Relaxed structures: P63/mmc TlInS2(0001) on C2/m Zn2V2O7(110)

4 cells of TlInS2(0001) on 2 of Zn2V2O7(110), with [01-10] along [1-12]; the film is strained by +4.7% and −2.3% in the plane and −0.8% along its normal. The learned potential PET-MAD placed the film on the substrate, for up to three pairs of terminations. DFT then relaxed up to 6 Å on each side of the interface, with the rest of the substrate held and the rest of the film rigid, and the same atoms of each slab alone.

The interface (12 In, 56 O, 24 S, 12 Tl, 16 V and 16 Zn atoms), relaxed in r2SCAN+rVV10:
136
Lattice="4.1871 5.263 0 -5.7481 5.263 0 0 0 56" pbc="T T F"
O -0.397 2.389 6.574
O -1.177 7.652 6.574
O -3.045 5.341 6.705
O 1.923 5.341 6.705
Zn -3.969 3.667 7.214
Zn 0.999 3.667 7.214
V -1.498 1.421 7.428
V -2.279 6.684 7.428
O -2.657 2.457 8.182
O -3.438 7.72 8.182
O -0.551 0.749 8.744
O -1.331 6.012 8.744
O 0.381 3.949 9.068
O -0.4 9.212 9.068
V -5.516 5.051 9.953
V -0.548 5.051 9.953
Zn 1.823 2.77 10.21
Zn 1.043 8.033 10.21
O -1.905 4.314 10.787
O 3.063 4.314 10.787
O -4.594 6.228 10.756
O 0.373 6.228 10.756
O 0.576 3.763 11.615
O -0.205 9.025 11.615
O -1.654 1.865 11.753
O -2.434 7.128 11.753
Zn -3.122 5.306 12.161
Zn 1.846 5.306 12.161
V -0.735 3.072 12.521
V -1.516 8.335 12.521
O -1.654 4.16 13.45
O -2.434 9.423 13.45
O 0.142 2.174 13.736
O -0.638 7.437 13.736
O -3.81 5.451 14.022
O 1.158 5.451 14.022
V -4.728 6.539 14.951
V 0.239 6.539 14.951
Zn -2.341 4.305 15.311
Zn 2.626 4.305 15.311
O 1.938 2.483 15.719
O 1.158 7.746 15.719
O -0.305 0.594 15.875
O -1.086 5.856 15.875
O -3.597 5.299 16.629
O 1.37 5.299 16.629
O -0.873 3.409 16.785
O -1.654 8.672 16.785
Zn -1.561 1.587 17.192
Zn -2.341 6.85 17.192
V -4.922 4.617 17.552
V 0.045 4.617 17.552
O -0.093 0.442 18.481
O -0.873 5.705 18.481
O -4.045 3.719 18.767
O 0.923 3.719 18.767
O -3.029 6.996 19.054
O 1.938 6.996 19.054
V 1.801 2.821 19.982
V 1.02 8.084 19.982
Zn -1.561 5.85 20.342
Zn 3.407 5.85 20.342
O -2.258 4.008 20.78
O 2.708 4.01 20.765
O 0.509 2.115 20.927
O -0.279 7.381 20.9
O -0.086 4.925 21.747
O -2.77 6.83 21.732
O 2.202 6.81 21.732
O -5.076 4.933 21.756
Zn -0.77 3.126 22.28
Zn -1.536 8.386 22.294
V -4.163 6.134 22.538
V 0.827 6.108 22.554
O -0.09 7.225 23.447
O 0.692 1.949 23.494
O -3.37 5.129 23.742
O 1.576 5.146 23.796
O -1.278 3.436 24.271
O -2.046 8.699 24.302
V -2.43 4.465 25.035
V 2.554 4.469 25.081
Zn 0.022 2.265 25.339
Zn -0.745 7.498 25.281
O -1.673 5.815 25.783
O 3.329 5.79 25.829
O -3.54 3.526 25.94
O 1.491 3.511 25.99
Tl -4.057 5.947 27.88
Tl -1.042 3.264 27.996
S -1.781 5.385 29.785
S 1.091 2.84 29.9
S 1.766 6.798 29.886
S -1.128 9.424 29.891
In -0.31 1.071 31.294
In -3.182 3.692 31.256
In 0.342 5.051 31.294
In -2.522 7.724 31.321
S -3.9 5.947 32.718
S -0.409 7.212 32.713
S -1.059 3.324 32.75
S 2.466 4.614 32.755
Tl 1.116 2.823 34.952
Tl -1.759 5.455 34.952
Tl 1.772 6.77 34.952
Tl -1.102 9.402 34.952
S -1.051 3.293 37.209
S 2.479 4.609 37.209
S -3.925 5.925 37.209
S -0.395 7.241 37.209
In -0.303 1.087 38.642
In -3.177 3.719 38.642
In 0.353 5.035 38.642
In -2.521 7.666 38.642
S 1.1 2.83 40.072
S -1.774 5.462 40.072
S 1.756 6.777 40.072
S -1.118 9.409 40.072
Tl -1.067 3.299 42.327
Tl 2.463 4.615 42.327
Tl -3.942 5.93 42.327
Tl -0.411 7.246 42.327
S 1.1 2.801 44.581
S -1.774 5.433 44.581
S 1.776 6.795 44.581
S -1.097 9.427 44.581
In -0.296 1.061 46.002
In -3.17 3.693 46.002
In 0.368 5.063 46.014
In -2.506 7.694 46.014
S 2.483 4.595 47.414
S -0.391 7.226 47.414
S -1.028 3.321 47.457
S -3.902 5.952 47.457
Tl 1.161 2.848 49.389
Tl -1.713 5.479 49.389

The strained slab of P63/mmc TlInS2(0001) alone (12 In, 24 S and 12 Tl atoms), relaxed in r2SCAN+rVV10:
48
Lattice="4.1871 5.263 0 -5.7481 5.263 0 0 0 34.56" pbc="T T F"
Tl -1.116 3.292 6.593
Tl -3.991 5.924 6.593
S 1.082 2.82 8.451
S -1.792 5.451 8.451
S 1.753 6.812 8.501
S -1.121 9.444 8.502
In -0.319 1.085 9.902
In -3.193 3.716 9.902
In 0.341 5.087 9.924
In -2.533 7.718 9.924
S -1.048 3.339 11.339
S 2.46 4.611 11.342
S -3.922 5.971 11.339
S -0.414 7.243 11.342
Tl 1.115 2.842 13.592
Tl -1.76 5.474 13.592
Tl 1.771 6.789 13.592
Tl -1.103 9.421 13.592
S -1.052 3.312 15.849
S 2.478 4.628 15.849
S -3.926 5.944 15.849
S -0.396 7.26 15.849
In -0.304 1.106 17.281
In -3.178 3.738 17.281
In 0.352 5.054 17.281
In -2.522 7.685 17.281
S 1.099 2.849 18.711
S -1.775 5.481 18.711
S 1.755 6.796 18.711
S -1.119 9.428 18.711
Tl -1.068 3.318 20.967
Tl 2.462 4.634 20.967
Tl -3.943 5.949 20.967
Tl -0.412 7.265 20.967
S 1.099 2.82 23.221
S -1.775 5.452 23.221
S 1.776 6.814 23.22
S -1.099 9.446 23.22
In -0.297 1.08 24.642
In -3.171 3.712 24.642
In 0.366 5.082 24.654
In -2.507 7.713 24.654
S -1.029 3.34 26.096
S 2.482 4.614 26.054
S -3.903 5.972 26.096
S -0.392 7.245 26.054
Tl 1.16 2.867 28.029
Tl -1.714 5.498 28.029
